Relaxed crystal structures

Cu2WS4 (I-42m), relaxed in rev-vdW-DF2:
{"group": "I-42m", "cell": {"a": 5.418, "c": 10.131}, "sites": [["Cu", "4c", 0, 0.5, 0], ["W", "2a", 0, 0, 0], ["S", "8i", 0.2383, 0.2383, 0.1291]]}

K2SeS4 (P21212), relaxed in rev-vdW-DF2:
{"group": "P2_12_12", "cell": {"a": 8.561, "b": 6.638, "c": 7.841}, "sites": [["K", "2a", 0, 0, 0.8635], ["K", "2b", 0, 0.5, 1.1912], ["Se", "2a", 0, 0, 0.4451], ["S", "4c", 0.2537, 0.1582, 0.113], ["S", "4c", 0.2031, -0.0784, 0.2726]]}

Na2SeS4 (P21212), relaxed in rev-vdW-DF2:
{"group": "P2_12_12", "cell": {"a": 7.78, "b": 5.931, "c": 7.528}, "sites": [["Na", "2a", 0, 0, 0.9651], ["Na", "2b", 0, 0.5, 1.41], ["Se", "2a", 0, 0, 0.5165], ["S", "4c", 0.2115, 0.2784, 0.1687], ["S", "4c", 0.2248, -0.0127, 0.3187]]}

CaAl2S4 (R-3m), relaxed in rev-vdW-DF2:
{"group": "R-3m", "cell": {"a": 3.785, "c": 37.668}, "sites": [["Ca", "3a", 0, 0, 0], ["Al", "6c", 0, 0, 0.233], ["S", "6c", 0, 0, 0.2904], ["S", "6c", 0, 0, 0.1249]]}

SrH2S4 (P-1), relaxed in rev-vdW-DF2:
{"group": "P-1", "cell": {"a": 4.016, "b": 5.578, "c": 9.013, "alpha": 94.84, "beta": 79.61, "gamma": 134.67}, "sites": [["Sr", "1a", 0, 0, 0], ["S", "2i", 0.8464, 0.4382, 0.1525], ["S", "2i", 0.2751, 0.158, 0.3393], ["H", "2i", 0.2779, 0.4008, 0.3796]]}

SrH2S4 (P21/c), relaxed in rev-vdW-DF2:
{"group": "P2_1/c", "cell": {"a": 8.396, "b": 5.629, "c": 5.758, "beta": 92.59}, "sites": [["Sr", "2a", 0, 0, 0], ["S", "4e", 0.1594, 0.506, 0.048], ["S", "4e", 0.3546, 0.5144, 0.2972], ["H", "4e", 0.4087, 0.2875, 0.2669]]}

BaH2S4 (P21), relaxed in rev-vdW-DF2:
{"group": "P2_1", "cell": {"a": 10.689, "b": 6.679, "c": 4.167, "beta": 103.32}, "sites": [["Ba", "2a", 0.1596, 0, 0.0948], ["S", "2a", 0.1721, 0.4921, 0.3022], ["S", "2a", 0.2895, 0.3099, 0.651], ["S", "2a", 0.0475, 0.6742, 0.5057], ["S", "2a", 0.3921, 0.8227, 0.7442], ["H", "2a", 0.385, 0.6204, 0.8021], ["H", "2a", 0.5018, 0.8537, 0.9857]]}

BaH2S4 (P21), relaxed in rev-vdW-DF2:
{"group": "P2_1", "cell": {"a": 10.374, "b": 6.667, "c": 4.171, "beta": 100.51}, "sites": [["Ba", "2a", 0.1653, 0, 0.0884], ["S", "2a", 0.1679, 0.4924, 0.2671], ["S", "2a", 0.2965, 0.3233, 0.606], ["S", "2a", 0.0469, 0.6771, 0.498], ["S", "2a", 0.3999, 0.8344, 0.7192], ["H", "2a", 0.3968, 0.6271, 0.7147], ["H", "2a", 0.5194, 0.8511, 0.6167]]}

SrH2S4 (P21), relaxed in rev-vdW-DF2:
{"group": "P2_1", "cell": {"a": 10.203, "b": 6.579, "c": 3.96, "beta": 99.14}, "sites": [["Sr", "2a", 0.1569, 0, 0.0771], ["S", "2a", 0.1691, 0.4815, 0.2476], ["S", "2a", 0.2939, 0.3009, 0.5945], ["S", "2a", 0.0484, 0.6762, 0.4965], ["S", "2a", 0.3839, 0.8284, 0.7008], ["H", "2a", 0.3932, 0.6201, 0.7274], ["H", "2a", 0.5109, 0.8547, 0.6285]]}

BaH2S4 (P21), relaxed in rev-vdW-DF2:
{"group": "P2_1", "cell": {"a": 20.204, "b": 6.766, "c": 4.172, "beta": 89.7}, "sites": [["Ba", "2a", 0.0864, 0.0022, -0.0024], ["Ba", "2a", 0.2516, 0.5, -0.0103], ["S", "2a", 0.0843, 0.504, 0.2013], ["S", "2a", 0.1468, 0.3219, 0.4739], ["S", "2a", 0.0228, 0.6876, 0.4774], ["S", "2a", 0.2586, 0.0125, 0.7938], ["S", "2a", 0.1959, 0.8285, 0.5167], ["S", "2a", 0.3195, 0.192, 0.5113], ["S", "2a", 0.3695, 0.6721, 0.4686], ["S", "2a", 0.4712, 0.0433, -0.0335], ["H", "2a", 0.3736, 0.8659, 0.3721], ["H", "2a", 0.4279, 0.6148, 0.3239], ["H", "2a", 0.4214, 0.1343, 0.7968], ["H", "2a", 0.4584, 0.8691, -0.183]]}

BaH2S4 (P21), relaxed in rev-vdW-DF2:
{"group": "P2_1", "cell": {"a": 30.986, "b": 6.79, "c": 4.148, "beta": 97.39}, "sites": [["Ba", "2a", 0.0561, -0.0008, 0.0551], ["Ba", "2a", 0.169, 0.5, 0.1626], ["Ba", "2a", 0.278, 0.0022, 0.2719], ["S", "2a", 0.0562, 0.4991, 0.2579], ["S", "2a", 0.0972, 0.3173, 0.5732], ["S", "2a", 0.0152, 0.6809, 0.4941], ["S", "2a", 0.168, 0.9986, 0.9584], ["S", "2a", 0.2089, 0.1807, 0.721], ["S", "2a", 0.1276, 0.8153, 0.6436], ["S", "2a", 0.282, 0.4886, 0.4694], ["S", "2a", 0.2413, 0.6735, 0.7118], ["S", "2a", 0.3231, 0.3132, 0.7888], ["S", "2a", 0.353, 0.8331, 0.8538], ["S", "2a", 0.4225, 0.426, 0.381], ["S", "2a", 0.4697, 1.0131, -0.0197], ["H", "2a", 0.3596, 0.638, 0.9292], ["H", "2a", 0.395, 0.8918, 0.949], ["H", "2a", 0.386, 0.391, 0.5309], ["H", "2a", 0.4433, 0.5212, 0.6447], ["H", "2a", 0.4801, 0.8882, -0.2532], ["H", "2a", 0.4532, 0.1511, -0.2435]]}
